Relaxed surfaces of CBi2Ca6 (Fm-3m)

Miller indices refer to the conventional cell with roughly a = 9.9 Å. A slab's termination, or an adsorbate's site, needn't be the most stable one. Unless it was free, the lattice is the bulk crystal's, which may come from another functional.

A (111) slab (6 Bi, 3 C and 18 Ca atoms), relaxed in r2SCAN:
27
Lattice="7.1548 0 0 -3.5774 6.1963 0 0 0 29.6247" pbc="T T F"
Ca 0 2.049 7.591
Ca -1.803 5.172 7.591
Ca 1.803 5.172 7.591
Bi 3.577 2.065 7.68
C 0 0 8.862
Ca 1.736 1.002 10.36
Ca 5.419 1.002 10.36
Bi 0 4.131 10.437
Ca 3.577 4.192 10.36
Bi 0 0 13.323
Ca -1.725 3.135 13.407
Ca 1.725 3.135 13.407
Ca 0 6.123 13.407
C 0 4.131 14.812
Ca 0 2.138 16.218
Ca -1.725 5.127 16.218
Ca 1.725 5.127 16.218
Bi 3.577 2.065 16.302
Bi 0 4.131 19.187
Ca 1.841 1.063 19.265
Ca 5.313 1.063 19.265
Ca 3.577 4.07 19.265
C 3.577 2.065 20.763
Bi 0 0 21.945
Ca 3.577 0.016 22.034
Ca 1.803 3.09 22.034
Ca 5.352 3.09 22.034

A (110) slab (6 Bi, 3 C and 18 Ca atoms), relaxed in r2SCAN:
27
Lattice="7.1548 0 0 0 10.1184 0 0 0 25.6227" pbc="T T F"
Ca 1.86 0 7.708
Ca 5.295 0 7.708
C 0 0 9.141
Ca 0 2.494 9.306
Ca 0 7.624 9.306
Bi 3.577 2.381 9.35
Bi 3.577 7.737 9.35
Ca 1.742 0 11.008
Ca 5.413 0 11.008
Ca 1.912 5.059 11.029
Ca 5.243 5.059 11.029
Bi 0 2.507 12.811
Ca 3.577 2.61 12.811
C 3.577 5.059 12.811
Ca 3.577 7.508 12.811
Bi 0 7.611 12.811
Ca 1.742 0 14.614
Ca 5.413 0 14.614
Ca 1.912 5.059 14.593
Ca 5.243 5.059 14.593
Bi 3.577 2.381 16.272
Ca 0 2.494 16.317
Ca 0 7.624 16.317
Bi 3.577 7.737 16.272
C 0 0 16.482
Ca 1.86 0 17.915
Ca 5.295 0 17.915

A (331) slab (10 Bi, 5 C and 30 Ca atoms), relaxed in r2SCAN:
45
Lattice="7.1548 0 0 3.5774 15.5936 0 0 0 27.6612" pbc="T T F"
Ca 1.842 1.265 7.707
Ca 5.312 1.265 7.707
Bi 3.577 4.04 8.74
Ca 7.155 4.019 8.709
C 7.155 1.613 9.132
Ca 1.796 6.984 9.853
Ca 5.359 6.984 9.853
Ca 3.577 14.817 9.854
Bi 7.155 14.968 9.875
Ca 1.741 2.044 10.951
Ca 5.413 2.044 10.951
Ca 3.577 9.863 11.001
Bi 7.155 9.729 11.055
C 3.577 7.442 11.386
Ca 3.577 5.025 12.046
Bi 7.155 4.905 12.105
Ca 5.492 12.726 12.097
Ca 8.817 12.726 12.097
Ca 1.834 7.808 13.145
Ca 5.321 7.808 13.145
Bi 7.155 0.024 13.255
Ca 7.155 15.523 13.301
C 7.155 13.131 13.831
Bi 3.577 10.645 14.406
Ca 7.155 10.739 14.361
Ca 1.743 2.861 14.516
Ca 5.412 2.861 14.516
Ca 7.155 5.644 15.615
Bi 3.577 5.765 15.556
Ca 5.492 13.537 15.564
Ca 8.817 13.537 15.564
C 7.155 3.228 16.276
Bi 3.577 0.941 16.606
Ca 7.155 0.806 16.66
Ca 5.319 8.625 16.71
Ca 8.991 8.625 16.71
Ca 1.782 3.685 17.808
Ca 5.373 3.685 17.808
Bi 7.155 11.294 17.786
Ca 3.577 11.446 17.807
C 3.577 9.056 18.529
Bi 7.155 6.629 18.921
Ca 3.577 6.65 18.952
Ca 5.42 9.404 19.954
Ca 8.89 9.404 19.954

A (100) slab (6 Bi, 3 C and 18 Ca atoms), relaxed in r2SCAN with the first 9 atoms held:
27
Lattice="7.1548 0 0 0 7.1548 0 0 0 27.7597" pbc="T T F"
Ca 3.577 3.577 12.569
Bi 3.577 0 12.661
Bi 0 3.577 12.661
Ca 0 0 12.752
C 0 0 15.19
Ca 1.724 1.724 15.19
Ca 5.431 1.724 15.19
Ca 1.724 5.431 15.19
Ca 5.431 5.431 15.19
Ca 0 0 7.34
Ca 3.577 3.577 7.601
Bi 3.577 0 7.8
Bi 0 3.577 7.8
Ca 1.871 1.871 10.046
Ca 5.283 1.871 10.046
Ca 1.871 5.283 10.046
Ca 5.283 5.283 10.046
C 3.577 3.577 10.134
Ca 0 0 17.62
Bi 3.577 0 17.803
Bi 0 3.577 17.803
Ca 3.577 3.577 17.799
C 3.577 3.577 20.162
Ca 1.896 1.896 20.304
Ca 5.259 1.896 20.304
Ca 1.896 5.259 20.304
Ca 5.259 5.259 20.304
